Relaxed structures: I41/amd MoB(001) on F-43m SiGe(110)

9 cells of MoB(001) on 4 of SiGe(110), with [3-10] along [1-1-1]; the film is strained by +2.5% and −3.4% in the plane and +0.5% along its normal. The learned potential PET-MAD placed the film on the substrate, for up to three pairs of terminations. DFT then relaxed up to 6 Å on each side of the interface, with the rest of the substrate held and the rest of the film rigid, and the same atoms of each slab alone.

The interface (54 B, 48 Ge, 8 H, 54 Mo and 48 Si atoms), relaxed in r2SCAN+rVV10:
212
Lattice="7.8213 5.5305 0 -7.8213 5.5305 0 0 0 50.4" pbc="T T F"
H 0.014 0.519 7.438
H -1.949 3.64 7.408
H 1.962 3.64 7.408
H -3.897 6.05 7.438
H 0.014 6.05 7.438
H 3.924 6.05 7.438
H -1.949 9.171 7.408
H 1.962 9.171 7.408
Si 0.007 1.399 8.645
Si -3.903 6.929 8.645
Si 0.007 6.929 8.645
Si 3.918 6.929 8.645
Ge -1.948 2.748 8.66
Ge 1.963 2.748 8.66
Ge -1.948 8.278 8.66
Ge 1.963 8.278 8.66
Si -5.86 4.153 10.579
Si -1.95 4.153 10.579
Si 1.961 4.153 10.579
Si 5.872 4.153 10.579
Ge -7.814 5.533 10.58
Ge -3.903 5.533 10.58
Ge 0.007 5.533 10.58
Ge 3.918 5.533 10.58
Si 0.003 1.384 12.533
Ge -1.952 2.767 12.535
Ge 1.959 2.766 12.535
Si -3.908 6.914 12.533
Si 0.003 6.914 12.533
Si 3.913 6.914 12.533
Ge -1.951 8.297 12.535
Ge 1.959 8.297 12.535
Ge 0 0 14.488
Si -5.866 4.148 14.488
Si -1.955 4.148 14.488
Si 1.955 4.148 14.488
Si 5.866 4.148 14.488
Ge -3.911 5.53 14.488
Ge 0 5.53 14.488
Ge 3.911 5.53 14.488
Si 0 1.383 16.444
Ge -1.955 2.765 16.444
Ge 1.955 2.765 16.444
Si -3.911 6.913 16.444
Si 0 6.913 16.444
Si 3.911 6.913 16.444
Ge -1.955 8.296 16.444
Ge 1.955 8.296 16.444
Ge 0 0 18.399
Si -5.866 4.148 18.399
Si -1.955 4.148 18.399
Si 1.955 4.148 18.399
Si 5.866 4.148 18.399
Ge -3.911 5.53 18.399
Ge 0 5.53 18.399
Ge 3.911 5.53 18.399
Si 0 1.383 20.354
Ge -1.955 2.765 20.354
Ge 1.955 2.765 20.354
Si -3.911 6.913 20.354
Si 0 6.913 20.354
Si 3.911 6.913 20.354
Ge -1.955 8.296 20.354
Ge 1.955 8.296 20.354
Ge 0 0 22.31
Si -5.866 4.148 22.31
Si -1.955 4.148 22.31
Si 1.955 4.148 22.31
Si 5.866 4.148 22.31
Ge -3.911 5.53 22.31
Ge 0 5.53 22.31
Ge 3.911 5.53 22.31
Si 0 1.383 24.265
Ge -1.955 2.765 24.265
Ge 1.955 2.765 24.265
Si -3.911 6.913 24.265
Si 0 6.913 24.265
Si 3.911 6.913 24.265
Ge -1.955 8.296 24.265
Ge 1.955 8.296 24.265
Ge -0.016 0.033 26.24
Si -5.886 4.211 26.178
Si -1.933 4.183 26.17
Ge -3.905 5.528 26.211
Ge 0.01 5.509 26.177
Ge 3.902 5.463 26.18
Si -1.951 9.668 26.229
Si 1.944 4.089 26.28
Si 3.97 7.048 27.938
Ge 1.934 8.268 28.033
Ge -1.863 2.798 28.079
Si -0.045 6.948 28.063
Si -3.922 6.833 28.195
Ge -2.034 8.333 28.224
Si 0.02 1.307 28.28
Ge 1.974 2.744 28.304
Ge -0.342 10.692 30.079
Si 5.012 4.054 30.186
Ge -4.312 5.577 30.231
Ge -0.089 6.042 30.237
Ge 4.101 6.498 30.205
Si -1.684 3.555 30.337
Si 2.543 4.051 30.289
Si 1.831 8.601 30.367
B -2.582 2.341 31.741
B -0.86 4.792 31.732
B 0.896 7.276 31.72
B -5.163 4.207 31.794
B 0.065 0.562 31.903
B 1.735 2.914 31.854
B 3.472 5.379 31.945
B -3.415 6.644 31.869
B -1.697 9.043 31.909
Mo 5.701 5.688 32.171
Mo -0.434 2.669 32.333
Mo 3.917 3.242 32.328
Mo -3.005 4.501 32.293
Mo 1.322 5.078 32.26
Mo -5.59 6.34 32.35
Mo -1.256 6.939 32.344
Mo 3.064 7.564 32.285
Mo 0.462 9.448 32.278
Mo 0.004 0.5 34.18
Mo -2.581 2.32 34.15
Mo 1.758 2.95 34.187
Mo -5.204 4.176 34.171
Mo -0.85 4.795 34.164
Mo 3.5 5.404 34.191
Mo -3.463 6.635 34.197
Mo 0.889 7.255 34.152
Mo -1.726 9.099 34.18
B -0.415 2.639 34.866
B 3.933 3.252 34.888
B -3.018 4.482 34.868
B 1.323 5.104 34.873
B 5.666 5.714 34.878
B -5.639 6.333 34.865
B -1.283 6.954 34.863
B 3.064 7.557 34.87
B 0.457 9.403 34.873
B -1.291 1.414 35.892
B -3.888 3.253 35.881
B 0.452 3.869 35.898
B 4.801 4.487 35.907
B -6.502 5.102 35.895
B -2.151 5.716 35.893
B 2.19 6.334 35.888
B -4.765 7.555 35.911
B -0.413 8.173 35.89
Mo 0.885 1.72 36.621
Mo -1.717 3.564 36.603
Mo 2.626 4.179 36.614
Mo -4.33 5.405 36.608
Mo 0.019 6.022 36.602
Mo 4.368 6.639 36.612
Mo -2.586 7.866 36.622
Mo 1.757 8.483 36.608
Mo -0.848 10.325 36.613
Mo -1.283 1.413 38.396
Mo -3.89 3.257 38.396
Mo 0.455 3.871 38.396
Mo 4.8 4.486 38.396
Mo -6.498 5.1 38.396
Mo -2.152 5.715 38.396
Mo 2.193 6.329 38.396
Mo -4.76 7.558 38.396
Mo -0.414 8.173 38.396
B 0.888 1.72 39.094
B -1.719 3.563 39.094
B 2.626 4.178 39.094
B -4.326 5.407 39.094
B 0.019 6.021 39.094
B 4.364 6.636 39.094
B -2.588 7.865 39.094
B 1.757 8.479 39.094
B -0.85 10.322 39.094
B -0.416 2.641 40.173
B 3.929 3.256 40.173
B -3.023 4.485 40.173
B 1.322 5.099 40.173
B 5.667 5.714 40.173
B -5.63 6.328 40.173
B -1.285 6.943 40.173
B 3.06 7.557 40.173
B 0.453 9.401 40.173
Mo 0.019 0.491 40.81
Mo -2.588 2.334 40.81
Mo 1.757 2.949 40.81
Mo -5.195 4.178 40.81
Mo -0.85 4.792 40.81
Mo 3.495 5.407 40.81
Mo -3.457 6.636 40.81
Mo 0.888 7.25 40.81
Mo -1.719 9.094 40.81
Mo -0.417 2.645 42.724
Mo 3.928 3.26 42.724
Mo -3.024 4.489 42.724
Mo 1.321 5.103 42.724
Mo 5.666 5.718 42.724
Mo -5.631 6.332 42.724
Mo -1.286 6.947 42.724
Mo 3.059 7.561 42.724
Mo 0.452 9.405 42.724
B 0.019 0.495 43.043
B -2.588 2.339 43.043
B 1.757 2.953 43.043
B -5.195 4.182 43.043
B -0.85 4.797 43.043
B 3.495 5.411 43.043
B -3.457 6.64 43.043
B 0.888 7.255 43.043
B -1.719 9.098 43.043

The strained slab of I41/amd MoB(001) alone (54 B and 54 Mo atoms), relaxed in r2SCAN+rVV10:
108
Lattice="7.8213 5.5305 0 -7.8213 5.5305 0 0 0 25.6" pbc="T T F"
B 0.014 0.485 7.224
B -2.593 2.329 7.224
B 1.752 2.943 7.224
B -5.2 4.172 7.224
B -0.855 4.787 7.224
B 3.49 5.401 7.224
B -3.462 6.63 7.224
B 0.883 7.245 7.224
B -1.724 9.088 7.224
Mo -0.421 2.636 7.625
Mo 3.924 3.251 7.625
Mo -3.028 4.48 7.625
Mo 1.317 5.094 7.625
Mo 5.662 5.709 7.625
Mo -5.635 6.323 7.625
Mo -1.29 6.938 7.625
Mo 3.055 7.552 7.625
Mo 0.448 9.396 7.625
Mo 0.014 0.485 9.487
Mo -2.593 2.329 9.487
Mo 1.752 2.943 9.487
Mo -5.2 4.172 9.487
Mo -0.855 4.787 9.487
Mo 3.49 5.401 9.487
Mo -3.462 6.63 9.487
Mo 0.883 7.245 9.487
Mo -1.724 9.088 9.487
B -0.421 2.636 10.152
B 3.924 3.25 10.152
B -3.028 4.479 10.152
B 1.317 5.094 10.152
B 5.663 5.708 10.152
B -5.635 6.323 10.152
B -1.29 6.937 10.152
B 3.055 7.552 10.152
B 0.448 9.395 10.152
B -1.29 1.407 11.198
B -3.897 3.25 11.198
B 0.448 3.865 11.198
B 4.794 4.479 11.198
B -6.504 5.094 11.198
B -2.159 5.708 11.198
B 2.186 6.323 11.198
B -4.766 7.552 11.198
B -0.421 8.166 11.198
Mo 0.883 1.714 11.914
Mo -1.724 3.558 11.914
Mo 2.621 4.172 11.914
Mo -4.331 5.401 11.914
Mo 0.014 6.016 11.914
Mo 4.359 6.63 11.914
Mo -2.593 7.859 11.914
Mo 1.752 8.474 11.914
Mo -0.855 10.317 11.914
Mo -1.29 1.407 13.69
Mo -3.897 3.25 13.69
Mo 0.449 3.865 13.69
Mo 4.794 4.479 13.69
Mo -6.504 5.094 13.69
Mo -2.159 5.708 13.69
Mo 2.187 6.323 13.69
Mo -4.766 7.552 13.69
Mo -0.421 8.166 13.69
B 0.882 1.713 14.389
B -1.725 3.557 14.389
B 2.62 4.171 14.389
B -4.332 5.4 14.389
B 0.013 6.015 14.389
B 4.358 6.629 14.389
B -2.594 7.858 14.389
B 1.751 8.473 14.389
B -0.856 10.316 14.389
B -0.422 2.635 15.467
B 3.923 3.25 15.467
B -3.029 4.479 15.467
B 1.316 5.093 15.467
B 5.661 5.708 15.467
B -5.636 6.322 15.467
B -1.291 6.937 15.467
B 3.054 7.551 15.467
B 0.447 9.395 15.467
Mo 0.013 0.484 16.104
Mo -2.594 2.328 16.104
Mo 1.751 2.942 16.104
Mo -5.201 4.171 16.104
Mo -0.856 4.786 16.104
Mo 3.489 5.401 16.104
Mo -3.463 6.63 16.104
Mo 0.882 7.244 16.104
Mo -1.725 9.088 16.104
Mo -0.423 2.639 18.018
Mo 3.922 3.253 18.018
Mo -3.03 4.482 18.018
Mo 1.315 5.097 18.018
Mo 5.66 5.711 18.018
Mo -5.638 6.326 18.018
Mo -1.292 6.941 18.018
Mo 3.053 7.555 18.018
Mo 0.446 9.399 18.018
B 0.013 0.489 18.338
B -2.594 2.333 18.338
B 1.751 2.947 18.338
B -5.202 4.176 18.338
B -0.856 4.791 18.338
B 3.489 5.405 18.338
B -3.464 6.634 18.338
B 0.882 7.249 18.338
B -1.725 9.092 18.338
